Relaxed structures from a DFT study of MoO(OH)F2 adsorbed on Mo(110)

They can include metastable forms and reference structures, such as a clean host or a free molecule. Learned potentials proposed many of the starting structures, and made any amorphous part.

A slab (F2HMo65O2), relaxed in rev-vdW-DF2 with the first 32 atoms held:
70
Lattice="10.9074 0 0 -3.6358 10.2836 0 0 0 22.5" pbc="T T F"
Mo 0 0 6
Mo 2.727 0 6
Mo 5.454 0 6
Mo 8.181 0 6
Mo -0.909 2.571 6
Mo 1.818 2.571 6
Mo 4.545 2.571 6
Mo 7.272 2.571 6
Mo -1.818 5.142 6
Mo 0.909 5.142 6
Mo 3.636 5.142 6
Mo 6.363 5.142 6
Mo -2.727 7.713 6
Mo 0 7.713 6
Mo 2.727 7.713 6
Mo 5.454 7.713 6
Mo 0.909 1.285 8.226
Mo 3.636 1.285 8.226
Mo 6.363 1.285 8.226
Mo 9.089 1.285 8.226
Mo 0 3.856 8.226
Mo 2.727 3.856 8.226
Mo 5.454 3.856 8.226
Mo 8.181 3.856 8.226
Mo -0.909 6.427 8.226
Mo 1.818 6.427 8.226
Mo 4.545 6.427 8.226
Mo 7.272 6.427 8.226
Mo -1.818 8.998 8.226
Mo 0.909 8.998 8.226
Mo 3.636 8.998 8.226
Mo 6.363 8.998 8.226
Mo 7.258 2.53 10.431
Mo 4.538 2.567 10.448
Mo 3.644 5.135 10.445
Mo 6.36 5.142 10.449
Mo 0.916 5.163 10.447
Mo 10.891 0.018 10.495
Mo 1.799 2.577 10.479
Mo 9.973 2.572 10.492
Mo -1.782 5.168 10.459
Mo -2.719 7.71 10.466
Mo -0.005 7.731 10.47
Mo 2.735 7.719 10.47
Mo 5.463 7.711 10.456
Mo -0.913 10.282 10.453
Mo 1.807 10.277 10.473
Mo 4.545 10.27 10.464
Mo 1.847 6.445 12.54
Mo 3.599 1.279 12.601
Mo 6.344 1.291 12.57
Mo 2.781 3.863 12.598
Mo 5.388 3.867 12.619
Mo 8.072 3.858 12.592
Mo 4.558 6.416 12.608
Mo 7.233 6.454 12.618
Mo -1.816 8.975 12.609
Mo 0.893 8.994 12.605
Mo 3.644 8.999 12.583
Mo 6.356 8.972 12.607
Mo 0.969 1.249 12.651
Mo 0.094 3.928 12.668
Mo -0.966 6.414 12.687
Mo 9.065 1.205 12.765
O -0.268 2.232 13.96
O -0.539 5.112 14.48
Mo 9.122 3.393 14.654
F 8.348 1.513 14.871
H 0.143 5.334 15.143
F 8.113 4.18 16.045

A slab (F2HMo65O2), relaxed in rev-vdW-DF2 with the first 32 atoms held:
70
Lattice="10.9074 0 0 -3.6358 10.2836 0 0 0 22.5" pbc="T T F"
Mo 0 0 6
Mo 2.727 0 6
Mo 5.454 0 6
Mo 8.181 0 6
Mo -0.909 2.571 6
Mo 1.818 2.571 6
Mo 4.545 2.571 6
Mo 7.272 2.571 6
Mo -1.818 5.142 6
Mo 0.909 5.142 6
Mo 3.636 5.142 6
Mo 6.363 5.142 6
Mo -2.727 7.713 6
Mo 0 7.713 6
Mo 2.727 7.713 6
Mo 5.454 7.713 6
Mo 0.909 1.285 8.226
Mo 3.636 1.285 8.226
Mo 6.363 1.285 8.226
Mo 9.089 1.285 8.226
Mo 0 3.856 8.226
Mo 2.727 3.856 8.226
Mo 5.454 3.856 8.226
Mo 8.181 3.856 8.226
Mo -0.909 6.427 8.226
Mo 1.818 6.427 8.226
Mo 4.545 6.427 8.226
Mo 7.272 6.427 8.226
Mo -1.818 8.998 8.226
Mo 0.909 8.998 8.226
Mo 3.636 8.998 8.226
Mo 6.363 8.998 8.226
Mo 0.035 0.018 10.431
Mo -0.91 2.58 10.444
Mo 7.279 2.565 10.447
Mo 6.34 5.121 10.438
Mo 8.18 0.003 10.45
Mo 1.823 2.587 10.469
Mo 4.542 2.56 10.472
Mo 0.911 5.147 10.452
Mo 3.621 5.144 10.468
Mo 9.078 5.156 10.479
Mo -0.025 7.723 10.502
Mo 2.734 7.706 10.467
Mo 5.439 7.671 10.458
Mo 8.168 7.732 10.489
Mo -0.899 10.282 10.468
Mo 1.822 10.275 10.46
Mo 0.902 1.306 12.548
Mo 5.448 3.833 12.542
Mo 3.638 1.276 12.592
Mo 6.376 1.274 12.606
Mo 9.067 1.342 12.622
Mo 8.201 3.79 12.591
Mo -0.005 3.894 12.604
Mo 2.72 3.866 12.602
Mo 7.234 6.338 12.628
Mo -0.845 6.383 12.65
Mo 1.843 6.432 12.61
Mo 0.934 9.015 12.608
Mo 3.607 9.026 12.619
Mo 6.33 9.103 12.593
Mo 4.542 6.479 12.681
Mo -1.754 9.063 12.832
O -2.223 7.155 13.953
F 5.898 6.427 14.569
Mo 7.094 8.208 14.654
O -2.21 9.46 14.921
H 1.304 0.079 15.268
F 6.006 8.884 16.048

A slab (F2HMo65O2), relaxed in rev-vdW-DF2 with the first 32 atoms held:
70
Lattice="10.9074 0 0 -3.6358 10.2836 0 0 0 22.5" pbc="T T F"
Mo 0 0 6
Mo 2.727 0 6
Mo 5.454 0 6
Mo 8.181 0 6
Mo -0.909 2.571 6
Mo 1.818 2.571 6
Mo 4.545 2.571 6
Mo 7.272 2.571 6
Mo -1.818 5.142 6
Mo 0.909 5.142 6
Mo 3.636 5.142 6
Mo 6.363 5.142 6
Mo -2.727 7.713 6
Mo 0 7.713 6
Mo 2.727 7.713 6
Mo 5.454 7.713 6
Mo 0.909 1.285 8.226
Mo 3.636 1.285 8.226
Mo 6.363 1.285 8.226
Mo 9.089 1.285 8.226
Mo 0 3.856 8.226
Mo 2.727 3.856 8.226
Mo 5.454 3.856 8.226
Mo 8.181 3.856 8.226
Mo -0.909 6.427 8.226
Mo 1.818 6.427 8.226
Mo 4.545 6.427 8.226
Mo 7.272 6.427 8.226
Mo -1.818 8.998 8.226
Mo 0.909 8.998 8.226
Mo 3.636 8.998 8.226
Mo 6.363 8.998 8.226
Mo 4.555 2.598 10.44
Mo 8.157 7.685 10.421
Mo 1.829 10.266 10.437
Mo 0.004 0.001 10.472
Mo 2.738 0.004 10.469
Mo -0.899 2.563 10.472
Mo 1.83 2.581 10.481
Mo 7.278 2.568 10.456
Mo -1.817 5.142 10.454
Mo 0.912 5.144 10.474
Mo 6.355 5.14 10.469
Mo 3.622 5.156 10.463
Mo -0.015 7.719 10.478
Mo 2.704 7.723 10.477
Mo 5.445 7.717 10.473
Mo 4.546 10.282 10.455
Mo 3.801 1.258 12.556
Mo 6.383 1.291 12.595
Mo 9.08 1.289 12.597
Mo -0.084 3.912 12.586
Mo 5.458 3.882 12.565
Mo 8.168 3.867 12.614
Mo -0.925 6.438 12.621
Mo 1.799 6.389 12.607
Mo 4.505 6.394 12.608
Mo 7.277 6.44 12.576
Mo -1.84 8.985 12.616
Mo 3.607 9.006 12.589
Mo 6.345 8.992 12.6
Mo 2.667 3.796 12.698
Mo 0.814 1.314 12.755
Mo 0.939 8.999 12.82
O 2.495 2.047 13.922
Mo 2.442 0.052 14.621
F 0.572 0.884 14.912
O 0.68 9.405 14.851
H 0.52 8.647 15.454
F -1.528 9.128 16.059

A slab (F2HMo65O2), relaxed in rev-vdW-DF2 with the first 32 atoms held:
70
Lattice="10.9074 0 0 -3.6358 10.2836 0 0 0 22.5" pbc="T T F"
Mo 0 0 6
Mo 2.727 0 6
Mo 5.454 0 6
Mo 8.181 0 6
Mo -0.909 2.571 6
Mo 1.818 2.571 6
Mo 4.545 2.571 6
Mo 7.272 2.571 6
Mo -1.818 5.142 6
Mo 0.909 5.142 6
Mo 3.636 5.142 6
Mo 6.363 5.142 6
Mo -2.727 7.713 6
Mo 0 7.713 6
Mo 2.727 7.713 6
Mo 5.454 7.713 6
Mo 0.909 1.285 8.226
Mo 3.636 1.285 8.226
Mo 6.363 1.285 8.226
Mo 9.089 1.285 8.226
Mo 0 3.856 8.226
Mo 2.727 3.856 8.226
Mo 5.454 3.856 8.226
Mo 8.181 3.856 8.226
Mo -0.909 6.427 8.226
Mo 1.818 6.427 8.226
Mo 4.545 6.427 8.226
Mo 7.272 6.427 8.226
Mo -1.818 8.998 8.226
Mo 0.909 8.998 8.226
Mo 3.636 8.998 8.226
Mo 6.363 8.998 8.226
Mo 9.085 5.148 10.441
Mo 5.471 7.737 10.424
Mo 0.007 0.007 10.469
Mo 1.821 2.557 10.458
Mo 4.527 2.564 10.493
Mo 7.273 2.571 10.46
Mo 9.995 2.573 10.454
Mo 3.633 5.129 10.49
Mo 6.361 5.142 10.463
Mo 0.906 5.16 10.459
Mo -2.725 7.712 10.469
Mo 0.009 7.711 10.461
Mo 2.738 7.711 10.48
Mo -0.899 10.273 10.456
Mo 1.813 10.281 10.473
Mo 4.546 10.281 10.451
Mo 6.458 1.203 12.586
Mo 0.914 1.27 12.572
Mo 9.099 1.274 12.612
Mo -0.048 3.847 12.55
Mo 8.206 3.845 12.604
Mo -0.906 6.426 12.607
Mo 4.566 6.407 12.638
Mo 7.296 6.435 12.587
Mo -1.783 9.022 12.598
Mo 0.908 9.027 12.618
Mo 3.65 8.969 12.624
Mo 6.341 8.992 12.582
Mo 3.672 1.343 12.695
Mo 5.599 3.793 12.724
Mo 2.633 3.926 12.652
Mo 1.712 6.466 12.708
O 3.985 3.023 13.957
O 2.131 5.195 14.481
Mo 4.203 4.985 14.651
F 6.054 4.219 14.931
H 1.46 4.98 15.156
F 4.387 6.275 16.026

A slab (F2HMo65O2), relaxed in rev-vdW-DF2 with the first 32 atoms held:
70
Lattice="10.9074 0 0 -3.6358 10.2836 0 0 0 22.5" pbc="T T F"
Mo 0 0 6
Mo 2.727 0 6
Mo 5.454 0 6
Mo 8.181 0 6
Mo -0.909 2.571 6
Mo 1.818 2.571 6
Mo 4.545 2.571 6
Mo 7.272 2.571 6
Mo -1.818 5.142 6
Mo 0.909 5.142 6
Mo 3.636 5.142 6
Mo 6.363 5.142 6
Mo -2.727 7.713 6
Mo 0 7.713 6
Mo 2.727 7.713 6
Mo 5.454 7.713 6
Mo 0.909 1.285 8.226
Mo 3.636 1.285 8.226
Mo 6.363 1.285 8.226
Mo 9.089 1.285 8.226
Mo 0 3.856 8.226
Mo 2.727 3.856 8.226
Mo 5.454 3.856 8.226
Mo 8.181 3.856 8.226
Mo -0.909 6.427 8.226
Mo 1.818 6.427 8.226
Mo 4.545 6.427 8.226
Mo 7.272 6.427 8.226
Mo -1.818 8.998 8.226
Mo 0.909 8.998 8.226
Mo 3.636 8.998 8.226
Mo 6.363 8.998 8.226
Mo 6.386 5.168 10.43
Mo 5.443 7.722 10.441
Mo 8.166 0.006 10.45
Mo 10.899 0.009 10.455
Mo 4.552 2.548 10.456
Mo 1.841 2.562 10.49
Mo 7.27 2.596 10.48
Mo 9.991 2.581 10.467
Mo -1.805 5.136 10.469
Mo 0.915 5.132 10.471
Mo 3.648 5.132 10.467
Mo -2.724 7.723 10.47
Mo -0.001 7.704 10.47
Mo 2.726 7.707 10.451
Mo -0.93 10.274 10.454
Mo 1.789 10.281 10.466
Mo 7.275 6.477 12.526
Mo 0.876 1.287 12.6
Mo 9.097 1.28 12.593
Mo 2.775 3.847 12.641
Mo -0.027 3.86 12.607
Mo 5.45 3.923 12.63
Mo -0.909 6.416 12.608
Mo 1.816 6.401 12.597
Mo 4.519 6.473 12.6
Mo -1.826 9 12.589
Mo 0.892 8.963 12.568
Mo 3.648 8.953 12.594
Mo 6.346 9.019 12.596
Mo 6.398 1.19 12.677
Mo 8.187 3.818 12.693
Mo 3.563 1.283 12.764
O 6.677 3.946 14.442
O 6.308 1.335 14.668
Mo 4.969 2.562 14.749
F 3.581 1.109 14.919
H 6.615 4.79 14.932
F 4.254 3.78 16.019
